Relaxed structures from a DFT study of a free-standing (101) film of 6 cation layers cut from tetragonal (P42/nmc) HfO2; indexed on a 3.6 × 3.6 × 5.2 Å cell, bare, doped with 1 Ta for Hf and 1 N for O per 45 Å² cell

They can include metastable forms, forms that only their symmetry keeps from distorting, and reference structures, such as a clean host or a free molecule. Many lattices were held, and may come from another functional. Learned potentials proposed many of the starting structures, and made any amorphous part.

A film (23 Hf, 1 N, 47 O and 1 Ta atoms), relaxed in r2SCAN+rVV10:
72
Lattice="7.1306 0 0 3.5653 6.2695 0 0 0 30.5" pbc="T T F"
O 3.584 0.196 6.975
O 7.161 0.195 6.985
O 5.363 3.621 7.164
O 8.934 3.621 7.166
Hf 3.585 4.567 7.798
Hf 7.15 4.571 7.799
Hf 1.794 1.345 7.895
Hf 5.36 1.353 7.896
O 3.582 2.241 8.479
O 7.144 2.252 8.47
O 5.378 5.736 8.706
O 8.929 5.741 8.698
O 3.585 4.368 9.859
O 7.16 4.369 9.868
O 1.793 1.586 10.099
O 5.367 1.583 10.103
Hf 3.579 2.48 10.699
Hf 7.145 2.483 10.694
Hf 8.922 5.584 10.747
Hf 5.362 5.583 10.754
O 3.575 0.198 11.327
O 7.143 0.18 11.336
O 5.371 3.697 11.585
O 8.947 3.695 11.584
O 3.599 2.296 12.782
O 7.18 2.288 12.769
O 5.36 5.825 13.074
O 8.915 5.818 13.051
Hf 7.127 0.425 13.629
Hf 8.91 3.547 13.649
Hf 3.58 0.426 13.66
Hf 5.331 3.55 13.662
O 7.129 4.378 14.243
O 3.552 4.419 14.25
O 1.845 1.68 14.537
O 5.391 1.682 14.514
O 3.725 0.204 15.703
O 7.148 0.279 15.696
O 5.309 3.791 15.967
O 8.911 3.82 16.038
Hf 5.325 1.493 16.578
Hf 1.701 1.565 16.58
Hf 7.074 4.625 16.589
Hf 3.558 4.692 16.589
O 3.536 2.31 17.186
O 7.073 2.42 17.156
O 5.402 5.949 17.385
O 9.1 5.965 17.589
O 3.892 4.397 18.616
O 7.156 4.552 18.63
O 1.685 1.748 18.847
O 5.319 1.86 19.071
Hf 3.428 2.616 19.424
Hf 5.291 5.773 19.444
Hf 7.132 2.668 19.64
Hf 8.796 5.874 19.64
O 3.42 0.504 20.25
N 7.102 0.221 20.29
O 8.967 3.936 20.335
O 5.837 4.12 20.672
O 3.755 2.764 21.428
O 7.735 2.299 21.588
O 8.663 5.866 21.947
Hf 6.999 0.466 22.323
Hf 3.6 1.012 22.404
Ta 8.871 3.73 22.468
O 5.467 6.105 22.538
Hf 5.336 3.913 22.575
O 5.48 1.843 23.095
O 3.464 4.726 23.067
O 7.265 4.148 23.348
O 2.415 2.315 23.525

A film (23 Hf, 1 N, 47 O and 1 Ta atoms), relaxed in r2SCAN+rVV10:
72
Lattice="7.1306 0 0 3.5653 6.2695 0 0 0 30.9" pbc="T T F"
O 10.194 5.994 7.019
O 3.586 0.326 7.116
O 5.585 3.509 7.238
O 8.941 3.484 7.648
Hf 5.496 1.133 7.898
Hf 3.824 4.397 7.978
Hf 7.17 4.642 8.028
Hf 2.133 1.466 8.23
O 5.376 5.72 8.691
O 7.223 1.663 8.817
O 3.904 2.342 8.786
O 8.487 5.909 9.172
O 6.708 4.008 9.919
O 3.578 4.575 9.998
O 2.122 1.464 10.3
Hf 7.388 2.344 10.93
Hf 5.494 5.539 10.85
O 5.418 1.594 10.954
Hf 3.719 2.692 11.03
Hf 9.168 5.755 11.129
O 8.95 3.729 11.606
O 0.334 0.314 11.679
O 7.192 5.916 11.807
O 4.927 3.999 12.095
O 3.132 2.026 12.888
O 7.145 2.579 12.967
O 9.224 5.764 13.274
Hf 9.036 3.564 13.786
Hf 3.817 0.378 13.914
O 5.395 5.897 13.928
Hf 7.244 0.702 14.015
Hf 5.591 3.775 14.089
O 5.368 1.767 14.595
O 7.44 4.602 14.636
O 3.612 3.96 14.742
O 1.36 2.021 15.048
O 6.657 0.063 15.873
O 3.585 0.602 15.941
O 5.642 3.785 16.238
Hf 5.456 1.585 16.829
O 8.953 3.927 16.843
Hf 3.795 4.664 16.843
Hf 7.245 4.99 16.945
Hf 2.018 1.82 17.021
O 5.336 6.056 17.49
O 3.841 2.647 17.59
O 7.201 2.007 17.694
O 4.866 0.024 18.052
O 6.712 4.395 18.831
O 3.527 4.925 18.883
O 2.067 1.797 19.199
Hf 5.382 5.904 19.626
O 5.393 1.919 19.671
Hf 7.349 2.7 19.816
Hf 3.683 3.037 19.943
Hf 9.067 6.061 20.068
O 7.382 0.621 20.628
N 8.956 3.997 20.711
O 3.44 0.08 20.754
O 4.972 4.381 20.884
O 6.894 2.837 21.821
O 3.853 2.429 21.89
O 9.006 6.228 22.205
Hf 3.439 0.604 22.733
Ta 8.841 3.941 22.69
Hf 7.079 1.077 22.829
Hf 5.219 3.839 22.862
O 5.177 6.003 22.968
O 1.744 2.126 23.354
O 7.286 4.801 23.443
O 3.309 4.381 23.557
O 5.642 2.048 23.881

A film (23 Hf, 1 N, 47 O and 1 Ta atoms), relaxed in r2SCAN+rVV10:
72
Lattice="7.1306 0 0 3.5653 6.2695 0 0 0 30.8" pbc="T T F"
O 4.091 5.968 6.997
O 3.566 0.303 7.087
O 8.696 3.484 7.211
O 5.342 3.46 7.625
Hf 1.657 1.11 7.873
Hf 3.328 4.371 7.952
Hf 7.112 4.619 8.001
Hf 5.018 1.442 8.203
O 8.905 5.696 8.662
O 7.059 1.638 8.791
O 3.248 2.318 8.761
O 5.801 5.887 9.147
O 7.578 3.983 9.893
O 3.574 4.552 9.97
O 5.029 1.437 10.273
Hf 8.787 5.515 10.822
O 1.734 1.57 10.931
Hf 6.894 2.321 10.902
Hf 3.434 2.667 11.008
Hf 5.113 5.731 11.103
O 5.331 3.705 11.578
O 6.816 0.292 11.652
O 7.089 5.887 11.782
O 9.362 3.978 12.07
O 4.025 1.996 12.863
O 7.14 2.559 12.936
O 5.053 5.74 13.246
Hf 5.243 3.544 13.762
Hf 3.334 0.345 13.889
O 8.887 5.873 13.894
Hf 7.031 0.681 13.975
Hf 8.689 3.761 14.061
O 1.786 1.742 14.557
O 6.837 4.578 14.605
O 3.541 3.924 14.73
O 5.804 2.006 15.026
O 0.475 0.035 15.833
O 3.582 0.571 15.92
O 8.636 3.783 16.204
Hf 1.695 1.568 16.742
Hf 3.348 4.646 16.837
O 5.332 3.908 16.854
Hf 5.139 1.795 16.996
Hf 7.044 4.97 16.979
O 8.955 6.051 17.516
O 3.29 2.616 17.554
O 7.116 1.983 17.677
O 2.236 0.03 18.018
O 7.623 4.353 18.823
O 3.598 4.856 18.889
O 5.065 1.811 19.14
Hf 8.887 5.914 19.689
O 1.823 1.938 19.802
Hf 6.933 2.644 19.794
Hf 3.517 2.998 19.911
Hf 5.125 6.082 20.012
N 6.873 0.655 20.609
O 5.38 4.061 20.566
O 3.594 0.018 20.721
O 9.41 4.328 21.001
O 4.157 2.338 21.771
O 7.265 2.971 21.792
O 5.128 6.017 22.213
Hf 3.424 0.605 22.689
Hf 7.121 1.096 22.669
Ta 5.321 3.821 22.733
Hf 8.85 4.052 22.892
O 8.983 6.21 22.998
O 1.905 1.968 23.394
O 6.957 4.858 23.443
O 3.691 4.242 23.561
O 5.884 2.406 23.803

A film (23 Hf, 1 N, 47 O and 1 Ta atoms), relaxed in r2SCAN+rVV10:
72
Lattice="7.1306 0 0 3.5653 6.2695 0 0 0 30.9" pbc="T T F"
O 10.08 5.985 6.995
O 5.315 3.978 7.248
O 9.011 3.394 7.415
O 3.445 0.097 7.459
Hf 7.144 4.219 7.977
Hf 5.349 0.882 8.106
O 7.056 2.063 8.123
Hf 3.583 4.469 8.095
Hf 1.94 1.442 8.218
O 3.797 2.272 8.76
O 8.799 5.397 9.125
O 4.817 5.952 9.122
O 6.63 3.984 9.928
O 1.767 2.036 10.233
O 5.588 1.395 10.351
O 3.501 4.266 10.453
Hf 3.755 2.257 10.899
Hf 5.383 5.328 10.965
O 3.54 0.121 11.108
Hf 9.103 5.631 11.122
Hf 7.177 2.436 11.214
O 0.252 0.275 11.737
O 5.326 3.436 12.016
O 8.388 3.969 12.098
O 3.075 2.03 12.887
O 5.354 0.071 13.221
O 5.599 5.707 13.34
O 7.094 2.275 13.394
Hf 0.194 0.262 13.893
Hf 8.987 3.35 13.956
Hf 3.636 0.479 14.146
Hf 5.557 3.678 14.054
O 3.569 4.414 14.052
O 7.39 4.544 14.7
O 1.763 1.481 14.989
O 4.851 2.018 15.048
O 6.675 0.06 15.867
O 5.363 4.36 16.197
O 3.553 0.305 16.321
O 9.189 3.751 16.302
Hf 5.428 1.398 16.902
Hf 7.339 4.567 16.855
Hf 1.992 1.697 17.009
O 7.15 2.448 16.984
Hf 3.653 4.79 17.136
O 3.814 2.557 17.679
O 8.906 5.806 17.945
O 1.356 0.038 18.017
O 6.736 4.303 18.88
O 1.735 2.43 19.193
O 5.705 1.829 19.284
O 3.569 4.62 19.292
Hf 3.797 2.613 19.829
O 3.617 0.51 19.875
Hf 5.494 5.665 19.897
Hf 9.144 6.014 19.993
Ta 7.247 2.803 20.157
O 7.451 0.618 20.564
O 5.323 3.792 20.888
O 8.466 4.34 20.939
O 3.145 2.421 21.757
O 5.399 0.404 22.052
N 7.154 2.632 22.139
O 5.695 6.019 22.077
Hf 7.475 0.621 22.662
Hf 8.906 3.662 22.877
Hf 5.614 3.932 22.934
Hf 3.713 0.916 23.062
O 3.574 4.857 23.212
O 7.356 4.879 23.681
O 1.805 1.721 23.814
O 4.855 2.334 23.905

A film (23 Hf, 1 N, 47 O and 1 Ta atoms), relaxed in r2SCAN+rVV10:
72
Lattice="7.1306 0 0 3.5653 6.2695 0 0 0 30.9" pbc="T T F"
O 4.169 5.985 6.986
O 8.935 3.974 7.236
O 3.674 0.094 7.449
O 5.24 3.391 7.403
Hf 7.107 4.216 7.965
Hf 1.77 0.879 8.098
O 7.194 2.06 8.118
Hf 3.536 4.466 8.085
Hf 5.18 1.439 8.207
O 3.323 2.269 8.75
O 5.451 5.395 9.115
O 9.433 5.95 9.111
O 7.619 3.984 9.917
O 5.352 2.029 10.224
O 1.533 1.392 10.341
O 3.619 4.263 10.442
Hf 3.364 2.255 10.889
Hf 8.868 5.327 10.955
O 3.579 0.118 11.099
Hf 5.149 5.627 11.113
Hf 7.073 2.434 11.2
O 6.871 0.271 11.729
O 8.924 3.435 12.003
O 5.86 3.964 12.086
O 4.034 2.028 12.884
O 1.767 0.061 13.219
O 8.651 5.706 13.327
O 7.156 2.269 13.377
Hf 6.924 0.258 13.885
Hf 5.267 3.346 13.947
Hf 8.698 3.67 14.041
O 3.552 4.411 14.04
Hf 3.485 0.477 14.141
O 6.866 4.536 14.688
O 5.364 1.477 14.979
O 2.247 2.005 15.048
O 0.424 0.053 15.878
O 8.892 4.393 16.157
O 3.567 0.3 16.325
O 5.066 3.742 16.272
Hf 6.923 4.557 16.846
Hf 1.697 1.363 16.911
Hf 5.124 1.7 17.008
O 7.115 2.436 17.027
Hf 3.462 4.763 17.114
O 3.281 2.572 17.615
O 5.357 5.757 17.956
O 5.743 0.03 18.074
O 7.662 4.349 18.809
O 5.318 2.519 19.045
O 1.546 1.766 19.266
O 3.515 4.612 19.274
Hf 3.375 2.61 19.778
O 3.625 0.446 19.914
Ta 8.811 5.672 19.921
Hf 5.076 6.004 19.993
Hf 7.021 2.78 20.056
N 6.745 0.593 20.549
O 8.923 3.857 20.896
O 5.768 4.315 20.969
O 3.959 2.431 21.731
O 1.739 0.413 22.069
O 8.528 5.99 22.12
O 7.155 2.647 22.209
Hf 6.797 0.614 22.603
Hf 5.315 3.716 22.868
Hf 8.653 3.963 22.949
Hf 3.426 0.963 23.051
O 3.547 4.861 23.218
O 5.327 1.775 23.749
O 6.889 4.826 23.699
O 2.288 2.369 23.914

A film (23 Hf, 1 N, 47 O and 1 Ta atoms), relaxed in r2SCAN+rVV10:
72
Lattice="7.1306 0 0 3.5653 6.2695 0 0 0 30.9" pbc="T T F"
O 4.181 5.954 6.989
O 8.948 3.944 7.239
O 5.252 3.362 7.406
O 3.686 0.064 7.452
Hf 7.12 4.185 7.968
Hf 1.782 0.85 8.1
O 7.206 2.03 8.118
Hf 3.549 4.437 8.088
Hf 5.191 1.409 8.21
O 3.335 2.239 8.754
O 5.463 5.365 9.117
O 9.445 5.919 9.114
O 7.632 3.952 9.92
O 5.365 2.002 10.226
O 1.544 1.362 10.344
O 3.632 4.233 10.446
Hf 3.378 2.224 10.894
Hf 8.879 5.296 10.957
O 3.591 0.087 11.102
Hf 5.16 5.598 11.114
Hf 7.086 2.404 11.205
O 6.881 0.242 11.73
O 8.936 3.404 12.008
O 5.876 3.937 12.091
O 4.057 1.998 12.88
O 1.778 0.036 13.216
O 8.665 5.675 13.331
O 7.17 2.241 13.385
Hf 6.938 0.228 13.885
Hf 5.279 3.322 13.948
Hf 8.707 3.644 14.046
O 3.564 4.382 14.039
Hf 3.497 0.445 14.137
O 6.878 4.509 14.694
O 5.367 1.448 14.977
O 2.282 1.985 15.04
O 0.454 0.024 15.867
O 8.908 4.333 16.186
O 3.573 0.27 16.314
O 5.075 3.728 16.296
Hf 1.709 1.362 16.893
Hf 6.932 4.533 16.86
Hf 5.144 1.667 16.99
O 7.116 2.41 16.956
Hf 3.478 4.765 17.137
O 3.322 2.529 17.664
O 5.752 0.009 18.02
O 5.356 5.777 17.963
O 7.558 4.238 18.859
O 5.399 2.492 19.122
O 1.459 1.813 19.245
O 3.559 4.595 19.313
Hf 3.333 2.592 19.8
O 3.53 0.493 19.932
Hf 8.795 5.648 19.925
Hf 5.093 6.013 20.004
Ta 7 2.736 20.126
N 6.796 0.687 20.586
O 8.906 3.735 20.923
O 5.848 4.291 20.971
O 4.006 2.436 21.738
O 1.756 0.339 22.126
O 7.143 2.637 22.199
O 8.574 5.969 22.169
Hf 6.824 0.606 22.634
Hf 5.338 3.726 22.897
Hf 3.469 0.965 23.033
Hf 8.689 3.947 22.965
O 3.561 4.833 23.241
O 6.925 4.769 23.729
O 5.35 1.788 23.775
O 2.298 2.337 23.911

A film (23 Hf, 1 N, 47 O and 1 Ta atoms), relaxed in r2SCAN+rVV10:
72
Lattice="7.1306 0 0 3.5653 6.2695 0 0 0 30.4" pbc="T T F"
O 3.828 0.197 7.007
O 7.153 0.296 7.209
O 8.964 3.636 7.324
O 5.322 3.776 7.251
Hf 3.6 4.615 7.912
Hf 5.3 1.289 8.019
Hf 7.126 4.664 7.965
Hf 1.665 1.54 8.07
O 7.056 2.435 8.569
O 3.566 2.225 8.669
O 5.516 5.873 8.803
O 8.888 5.749 8.904
O 3.682 4.446 9.928
O 7.124 4.444 10.112
O 1.683 1.678 10.207
O 5.396 1.605 10.284
Hf 3.561 2.536 10.825
Hf 7.087 2.563 10.847
Hf 5.345 5.638 10.846
Hf 8.89 5.669 10.986
O 3.517 0.368 11.378
O 7.165 0.175 11.584
O 9.07 3.73 11.717
O 5.239 3.761 11.754
O 7.119 2.41 12.878
O 3.578 2.277 13.017
N 8.775 5.877 13.218
O 5.492 5.897 13.252
Ta 3.624 0.485 13.764
Hf 7.113 0.493 13.79
Hf 5.366 3.601 13.818
Hf 8.903 3.646 13.803
O 3.591 4.522 14.326
O 7.112 4.352 14.537
O 5.425 1.735 14.675
O 1.636 1.767 14.675
O 3.551 0.344 15.722
O 7.107 0.306 15.907
O 8.963 3.856 16.14
O 5.295 3.823 16.163
Hf 1.76 1.579 16.705
Hf 5.36 1.578 16.744
Hf 3.568 4.72 16.717
Hf 7.126 4.714 16.713
O 7.133 2.488 17.29
O 3.551 2.37 17.352
O 5.432 5.97 17.569
O 8.795 5.97 17.586
O 7.111 4.55 18.821
O 3.557 4.583 18.76
O 5.369 1.799 19.034
O 1.748 1.781 19.056
Hf 3.555 2.668 19.609
Hf 7.127 2.677 19.636
Hf 5.352 5.781 19.666
Hf 8.893 5.775 19.674
O 3.562 0.43 20.252
O 7.116 0.376 20.289
O 5.306 3.887 20.507
O 8.929 3.886 20.501
O 3.549 2.518 21.671
O 7.124 2.519 21.671
O 5.356 6.012 21.886
O 8.887 6.001 21.896
Hf 7.122 0.614 22.466
Hf 3.557 0.656 22.483
Hf 5.34 3.687 22.569
Hf 8.899 3.684 22.57
O 7.118 4.619 23.215
O 3.558 4.651 23.195
O 1.774 1.788 23.393
O 5.333 1.788 23.385

A film (23 Hf, 1 N, 47 O and 1 Ta atoms), relaxed in r2SCAN+rVV10:
72
Lattice="7.1306 0 0 3.5653 6.2695 0 0 0 30.4" pbc="T T F"
O 3.296 0.186 7.01
O 7.094 0.279 7.209
O 5.283 3.62 7.324
O 8.927 3.754 7.257
Hf 3.519 4.599 7.914
Hf 1.817 1.278 8.02
Hf 7.121 4.648 7.968
Hf 5.449 1.521 8.07
O 7.189 2.417 8.569
O 3.552 2.21 8.673
O 8.733 5.855 8.805
O 5.362 5.734 8.902
O 3.442 4.433 9.931
O 7.124 4.427 10.113
O 5.434 1.659 10.209
O 1.72 1.588 10.283
Hf 3.556 2.519 10.827
Hf 7.159 2.545 10.847
Hf 8.902 5.622 10.848
Hf 5.354 5.65 10.984
O 3.598 0.351 11.379
O 7.082 0.16 11.586
O 5.178 3.711 11.718
O 9.01 3.745 11.754
O 7.131 2.394 12.879
O 3.539 2.26 13.018
N 5.472 5.86 13.218
O 8.756 5.879 13.252
Ta 3.492 0.466 13.763
Hf 7.134 0.477 13.79
Hf 5.346 3.629 13.804
Hf 8.882 3.583 13.818
O 3.527 4.505 14.327
O 7.136 4.336 14.537
O 1.691 1.717 14.676
O 5.483 1.75 14.676
O 3.569 0.327 15.722
O 7.14 0.289 15.908
O 5.286 3.837 16.141
O 8.954 3.807 16.162
Hf 1.759 1.561 16.744
Hf 5.36 1.561 16.706
Hf 3.55 4.702 16.716
Hf 7.122 4.697 16.713
O 7.118 2.472 17.29
O 3.567 2.352 17.352
O 5.453 5.953 17.584
O 8.814 5.952 17.57
O 7.132 4.533 18.821
O 3.561 4.566 18.759
O 1.752 1.78 19.035
O 5.373 1.765 19.053
Hf 3.565 2.651 19.609
Hf 7.125 2.66 19.636
Hf 5.36 5.757 19.672
Hf 8.901 5.764 19.665
O 3.561 0.414 20.251
O 7.135 0.359 20.287
O 5.315 3.867 20.501
O 8.939 3.87 20.504
O 3.563 2.501 21.67
O 7.122 2.502 21.671
O 5.367 5.984 21.892
O 8.898 5.993 21.886
Hf 3.572 0.639 22.481
Hf 7.138 0.596 22.464
Hf 5.349 3.667 22.569
Hf 8.909 3.67 22.567
O 3.563 4.634 23.194
O 7.131 4.602 23.212
O 1.777 1.769 23.383
O 5.334 1.77 23.39

A film (23 Hf, 1 N, 47 O and 1 Ta atoms), relaxed in r2SCAN+rVV10:
72
Lattice="7.1306 0 0 3.5653 6.2695 0 0 0 30.3" pbc="T T F"
O 3.554 0.263 6.996
O 7.145 0.263 6.997
O 5.352 3.691 7.174
O 8.917 3.688 7.183
Hf 3.57 4.634 7.815
Hf 7.134 4.634 7.815
Hf 1.789 1.403 7.914
Hf 5.355 1.416 7.906
O 3.577 2.317 8.487
O 7.129 2.317 8.487
O 5.351 5.794 8.729
O 8.916 5.808 8.707
O 3.557 4.439 9.881
O 7.146 4.439 9.881
O 1.788 1.649 10.102
O 5.353 1.635 10.116
Hf 3.572 2.546 10.7
Hf 7.133 2.546 10.7
Hf 5.352 5.641 10.785
Hf 8.918 5.648 10.763
O 3.561 0.258 11.358
O 7.144 0.259 11.357
O 8.917 3.736 11.578
O 5.351 3.757 11.599
O 3.589 2.371 12.781
O 7.116 2.371 12.782
O 8.918 5.846 13.034
O 5.352 5.851 13.12
Hf 8.917 3.601 13.624
Hf 3.588 0.506 13.659
Hf 7.116 0.506 13.66
Hf 5.352 3.578 13.7
O 3.526 4.429 14.33
O 7.177 4.431 14.33
O 1.786 1.777 14.517
N 5.352 1.654 14.605
O 3.418 0.298 15.731
O 7.288 0.296 15.73
O 5.351 3.841 16.004
O 8.916 3.755 16.199
Ta 5.349 1.587 16.498
Hf 1.785 1.53 16.593
Hf 3.574 4.716 16.58
Hf 7.128 4.717 16.58
O 3.696 2.356 17.196
O 7.005 2.354 17.195
O 8.917 6.072 17.355
O 5.353 5.899 17.526
O 3.454 4.546 18.65
O 7.253 4.544 18.65
O 1.785 1.853 18.813
O 5.349 1.704 19.096
Hf 3.564 2.656 19.513
Hf 7.135 2.654 19.51
Hf 8.915 5.784 19.539
Hf 5.346 5.754 19.562
O 3.5 0.389 20.158
O 7.196 0.392 20.158
O 5.35 3.888 20.332
O 8.923 3.849 20.434
O 3.634 2.502 21.559
O 7.078 2.509 21.555
O 8.913 6.036 21.703
O 5.347 5.93 21.841
Hf 3.559 0.606 22.356
Hf 7.126 0.619 22.361
Hf 5.35 3.658 22.435
Hf 8.917 3.679 22.467
O 3.536 4.623 23.091
O 7.165 4.628 23.089
O 1.788 1.768 23.229
O 5.368 1.757 23.304

A film (23 Hf, 1 N, 47 O and 1 Ta atoms), relaxed in r2SCAN+rVV10:
72
Lattice="7.1306 0 0 3.5653 6.2695 0 0 0 30.9" pbc="T T F"
O 4.101 5.961 7.023
O 3.57 0.304 7.106
O 8.706 3.494 7.228
O 5.349 3.454 7.639
Hf 1.67 1.082 7.918
Hf 3.33 4.367 7.974
Hf 7.118 4.615 8.019
Hf 5.02 1.443 8.214
O 8.916 5.697 8.667
O 7.061 1.634 8.82
O 3.253 2.321 8.782
O 5.825 5.873 9.178
O 7.609 3.972 9.907
O 3.564 4.549 10.005
O 5.022 1.424 10.282
Hf 8.802 5.511 10.812
Hf 6.895 2.314 10.906
O 1.736 1.566 10.953
Hf 3.437 2.658 11.02
Hf 5.108 5.723 11.182
O 5.356 3.668 11.55
O 6.791 0.313 11.678
O 7.133 5.897 11.805
O 9.367 3.977 12.109
O 4.019 2.017 12.904
O 7.122 2.564 12.994
N 5.062 5.687 13.286
Hf 5.259 3.593 13.733
Hf 3.323 0.322 13.864
Hf 7.088 0.641 13.949
O 8.912 5.853 13.982
Hf 8.726 3.753 14.081
O 1.775 1.743 14.618
O 6.871 4.54 14.728
O 3.566 3.85 14.82
O 5.801 1.992 15.169
O 0.52 0.006 15.885
O 3.61 0.612 15.938
O 8.67 3.753 16.296
Hf 1.693 1.557 16.745
Hf 3.384 4.635 16.821
Hf 7.06 4.984 16.911
Ta 5.14 1.785 16.968
O 5.364 3.834 16.982
O 3.377 2.55 17.535
O 8.934 6.112 17.487
O 7.047 1.933 17.654
O 5.817 6.264 18.003
O 7.667 4.356 18.787
O 3.542 4.874 18.874
O 5.082 1.777 19.131
O 1.782 1.942 19.709
Hf 6.918 2.704 19.743
Hf 8.847 5.884 19.68
Hf 3.511 2.99 19.914
Hf 5.134 6.064 19.973
O 5.391 4.06 20.421
O 6.876 0.666 20.527
O 3.553 0.032 20.644
O 9.397 4.332 20.962
O 7.227 2.928 21.743
O 4.079 2.37 21.754
O 5.096 6.052 22.119
Hf 3.387 0.612 22.662
O 8.967 6.262 22.744
Hf 7.109 1.174 22.761
Hf 5.31 3.856 22.781
Hf 8.881 4.104 22.907
O 1.883 1.96 23.414
O 7.013 4.931 23.466
O 3.579 4.345 23.634
O 5.946 2.339 23.877
